Relaxed structures: P-3m1 TiS2(0001) on I41/amd ScVO4(100)

4 cells of TiS2(0001) on 1 of ScVO4(100), with [1-100] along [001]; the film is strained by +3.5% and −0.7% in the plane and −0.9% along its normal. The learned potential PET-MAD placed the film on the substrate, for up to three pairs of terminations. DFT then relaxed up to 6 Å on each side of the interface, with the rest of the substrate held and the rest of the film rigid, and the same atoms of each slab alone.

The interface (48 O, 32 S, 12 Sc, 16 Ti and 12 V atoms), relaxed in r2SCAN+rVV10:
120
Lattice="6.1175 0 0 0 6.7749 0 0 0 56" pbc="T T F"
O 4.899 3.384 7.273
O 5.814 6.774 7.275
O 3.472 1.291 8.375
O 1.122 2.09 8.372
V 6.099 3.385 8.42
O 1.123 4.68 8.369
O 3.473 5.478 8.371
V 4.614 6.772 8.423
Sc 3.128 3.385 8.595
Sc 1.468 6.772 8.593
O 5.047 3.386 9.803
O 5.665 6.769 9.806
O 2.638 3.387 10.59
O 1.953 6.771 10.591
V 3.06 0 11.894
O 4.147 1.305 11.892
O 0.444 2.082 11.893
V 1.531 3.386 11.893
Sc 4.611 3.388 11.867
O 0.441 4.69 11.894
O 4.147 5.47 11.897
Sc 6.102 6.774 11.869
O 1.966 0 13.19
O 2.622 3.387 13.19
O 5.681 0 13.961
O 5.025 3.387 13.961
Sc 1.529 0 15.269
V 4.588 0 15.269
O 3.495 1.309 15.269
O 1.093 2.079 15.269
V 0 3.387 15.269
Sc 3.059 3.387 15.269
O 1.093 4.696 15.269
O 3.495 5.466 15.269
O 5.681 0 16.578
O 5.025 3.387 16.578
O 1.966 0 17.348
O 2.622 3.387 17.348
Sc 0 0 18.657
V 3.059 0 18.657
O 4.152 1.309 18.657
O 0.436 2.079 18.657
V 1.529 3.387 18.657
Sc 4.588 3.387 18.657
O 0.436 4.696 18.657
O 4.152 5.466 18.657
O 1.966 0 19.965
O 2.622 3.387 19.965
O 5.681 0 20.735
O 5.025 3.387 20.735
V 4.591 0.001 22.039
O 3.508 1.309 22.027
O 1.083 2.078 22.027
V 0.002 3.388 22.035
Sc 3.055 3.388 22.046
O 1.084 4.697 22.025
O 3.507 5.467 22.027
Sc 1.541 0 22.051
O 5.693 0 23.348
O 5.014 3.389 23.339
O 2.012 0 24.092
O 2.588 3.389 24.085
Sc 0.025 0.002 25.374
Sc 4.553 3.389 25.353
V 3.031 0.001 25.478
O 4.177 1.297 25.544
O 0.408 2.093 25.517
V 1.551 3.389 25.463
O 0.41 4.686 25.517
O 4.179 5.481 25.547
O 1.828 0.003 26.629
O 2.75 3.389 26.615
S 5.707 0.007 28.914
S 5.706 3.395 28.914
S 2.682 1.696 28.999
S 2.682 5.092 28.999
Ti 0.657 1.696 30.302
Ti 0.657 5.086 30.302
Ti 3.683 0.009 30.386
Ti 3.69 3.396 30.39
S 1.643 0.007 31.722
S 4.753 1.699 31.737
S 1.647 3.394 31.715
S 4.753 5.088 31.737
S 5.773 0 34.647
S 2.714 1.694 34.647
S 5.773 3.388 34.647
S 2.714 5.082 34.647
Ti 3.748 0 36.035
Ti 0.69 1.693 36.035
Ti 3.748 3.387 36.035
Ti 0.69 5.081 36.035
S 1.722 0 37.422
S 4.78 1.694 37.422
S 1.722 3.388 37.422
S 4.78 5.081 37.422
S 5.773 0 40.319
S 2.714 1.694 40.319
S 5.773 3.388 40.319
S 2.714 5.082 40.319
Ti 3.748 0 41.708
Ti 0.69 1.693 41.708
Ti 3.748 3.387 41.708
Ti 0.69 5.081 41.708
S 1.722 0 43.095
S 4.78 1.694 43.095
S 1.722 3.388 43.095
S 4.78 5.081 43.095
S 2.763 1.692 45.987
S 5.822 3.386 45.987
S 2.763 5.08 45.987
S 5.822 6.773 45.987
Ti 0.735 1.682 47.372
Ti 3.794 3.376 47.372
Ti 0.735 5.07 47.372
Ti 3.794 6.763 47.372
S 4.828 1.691 48.761
S 1.769 3.385 48.761
S 4.828 5.079 48.761
S 1.769 6.772 48.761

The strained slab of P-3m1 TiS2(0001) alone (32 S and 16 Ti atoms), relaxed in r2SCAN+rVV10:
48
Lattice="6.1175 0 0 0 6.7749 0 0 0 33.6" pbc="T T F"
S 5.725 0.001 6.909
S 2.666 1.695 6.909
S 5.726 3.39 6.909
S 2.668 5.082 6.91
Ti 0.655 1.685 8.293
Ti 3.711 3.386 8.299
Ti 0.65 5.073 8.297
Ti 3.71 6.773 8.298
S 1.675 0.002 9.681
S 4.733 1.694 9.681
S 1.675 3.389 9.681
S 4.734 5.083 9.683
S 2.721 1.687 12.577
S 5.779 3.381 12.577
S 2.721 5.075 12.577
S 5.779 6.769 12.577
Ti 0.696 1.687 13.965
Ti 3.755 3.381 13.965
Ti 0.696 5.074 13.965
Ti 3.755 6.768 13.965
S 4.787 1.687 15.353
S 1.728 3.381 15.353
S 4.787 5.075 15.353
S 1.728 6.769 15.353
S 2.721 1.687 18.25
S 5.779 3.381 18.25
S 2.721 5.075 18.25
S 5.779 6.769 18.25
Ti 0.696 1.687 19.638
Ti 3.755 3.381 19.638
Ti 0.696 5.074 19.638
Ti 3.755 6.768 19.638
S 4.787 1.687 21.026
S 1.728 3.381 21.026
S 4.787 5.075 21.026
S 1.728 6.769 21.026
S 2.77 1.685 23.918
S 5.829 3.379 23.918
S 2.77 5.073 23.918
S 5.829 6.767 23.918
Ti 0.742 1.675 25.302
Ti 3.8 3.369 25.302
Ti 0.742 5.063 25.302
Ti 3.8 6.757 25.302
S 4.835 1.685 26.691
S 1.776 3.378 26.691
S 4.835 5.072 26.691
S 1.776 6.766 26.691
